Relaxed surfaces of Sc5SiTe5 (C2/m)

Miller indices refer to the conventional cell with roughly a = 13.0 Å, b = 5.8 Å, c = 8.2 Å, beta = 108.7°. A slab's termination, or an adsorbate's site, needn't be the most stable one. Unless it was free, the lattice is the bulk crystal's, which may come from another functional.

A (001) slab (20 Sc, 4 Si and 20 Te atoms), relaxed in r2SCAN:
44
Lattice="7.1141 0 0 -2.3807 10.5968 0 0 0 30.3861" pbc="T T F"
Te 2.265 2.174 7.395
Te 5.85 0.46 8.643
Te 1.088 5.953 8.678
Sc 0.218 3.068 8.947
Sc 2.349 8.484 9.209
Sc 3.391 1.68 9.866
Te 4.783 4.289 9.886
Te -0.102 9.533 9.974
Sc -1.214 6.902 10.327
Sc 7.052 0.008 11.303
Si 1.214 2.64 11.342
Sc 2.387 5.309 11.282
Si 3.603 7.918 11.386
Sc 6.104 3.619 12.519
Te 4.683 1.091 12.562
Sc 1.354 8.941 12.582
Te 0.059 6.327 12.781
Sc 2.272 2.167 13.772
Sc 4.652 7.452 13.84
Te 3.639 4.726 13.873
Te -1.137 10.046 13.87
Te -0.011 3.183 15.193
Te 2.356 8.481 15.193
Te 3.454 1.639 16.513
Te -1.265 6.916 16.516
Sc 0.06 9.51 16.546
Sc 4.82 4.198 16.614
Te 7.034 0.038 17.605
Te 2.409 5.274 17.824
Sc 3.359 8.021 17.804
Sc 0.989 2.746 17.867
Si 5.879 3.725 19.044
Si 1.109 9.044 19
Sc 4.706 1.056 19.104
Sc 0.041 6.357 19.083
Sc -1.188 10.06 20.059
Te 4.815 7.428 20.412
Te 2.31 2.076 20.5
Sc 3.702 4.685 20.52
Sc 2.363 8.478 21.177
Sc -0.239 3.298 21.44
Te 6.005 0.412 21.708
Te 1.243 5.905 21.743
Te 4.828 4.191 22.991

A (001) slab with Te beyond the crystal's formula (10 Sc, 2 Si and 11 Te atoms), relaxed in r2SCAN:
23
Lattice="5.8029 0 0 -2.9015 6.4956 0 0 0 30.3861" pbc="T T F"
Te 2.901 1.166 7.399
Te 2.901 5.102 8.692
Sc 0 5.406 8.903
Sc 2.901 2.418 9.846
Te 0 2.61 9.984
Sc 2.901 6.466 11.247
Si 2.901 0.008 11.349
Sc 0 4.071 12.527
Te 2.901 3.849 12.576
Sc 2.901 1.181 13.747
Te 0 1.386 13.877
Te 0 5.188 15.193
Te 2.901 2.495 16.509
Sc 0 2.699 16.639
Te 0 0.031 17.81
Sc 0 6.305 17.859
Si 0 3.873 19.037
Sc 2.901 3.91 19.139
Te 2.901 1.271 20.403
Sc 0 1.462 20.54
Sc 0 4.97 21.483
Te 2.901 5.274 21.694
Te 0 2.715 22.987

A (001) slab with Sc5SiTe4 beyond the crystal's formula (10 Sc, 2 Si and 9 Te atoms), relaxed in r2SCAN:
21
Lattice="5.8029 0 0 -2.9015 6.4956 0 0 0 27.8165" pbc="T T F"
Te 2.901 5.074 7.336
Sc 0 5.197 7.911
Te 0 2.507 8.611
Sc 2.901 2.554 9.022
Sc 2.901 6.463 10.022
Si 2.901 0.065 10.072
Sc 0 4.115 11.26
Te 2.901 3.94 11.489
Sc 2.901 1.182 12.523
Te 0 1.394 12.581
Te 0 5.188 13.908
Te 2.901 2.486 15.235
Sc 0 2.698 15.293
Te 2.901 6.436 16.327
Sc 0 6.261 16.556
Si 0 3.815 17.745
Sc 2.901 3.913 17.795
Sc 0 1.326 18.794
Te 2.901 1.373 19.205
Sc 0 5.179 19.906
Te 2.901 5.302 20.481

A (001) slab with Sc3SiTe3 beyond the crystal's formula (18 Sc, 4 Si and 18 Te atoms), relaxed in r2SCAN:
40
Lattice="7.1141 0 0 -2.3807 10.5968 0 0 0 27.8165" pbc="T T F"
Te 5.722 0.47 7.372
Te 1.095 6.016 7.364
Sc 2.325 8.495 7.919
Te 4.773 4.225 8.607
Te -0.122 9.58 8.685
Sc 3.517 1.643 8.948
Sc -1.21 6.854 8.962
Sc 7.067 0.103 9.947
Sc 2.371 5.234 9.899
Si 1.245 2.625 10.022
Si 3.618 7.915 10.091
Sc 6.143 3.614 11.186
Sc 1.368 8.919 11.295
Te 4.765 1.053 11.445
Te 0.055 6.326 11.438
Sc 2.251 2.184 12.487
Sc 4.66 7.443 12.536
Te 3.665 4.723 12.578
Te -1.122 10.031 12.57
Te -0.011 3.183 13.908
Te 2.356 8.481 13.908
Te 3.428 1.642 15.239
Te -1.28 6.931 15.246
Sc 4.842 4.181 15.33
Sc 0.052 9.519 15.28
Te 7.038 0.039 16.379
Te 2.328 5.312 16.371
Sc 3.344 8.043 16.521
Sc 0.95 2.751 16.63
Si 1.094 9.047 17.725
Si 5.847 3.74 17.794
Sc 4.721 1.131 17.917
Sc 0.026 6.262 17.87
Sc 3.576 4.722 18.869
Sc -1.192 10.107 18.855
Te 4.834 7.381 19.131
Te 2.32 2.14 19.209
Sc 2.388 8.467 19.898
Te 1.371 5.895 20.445
Te 5.998 0.349 20.452
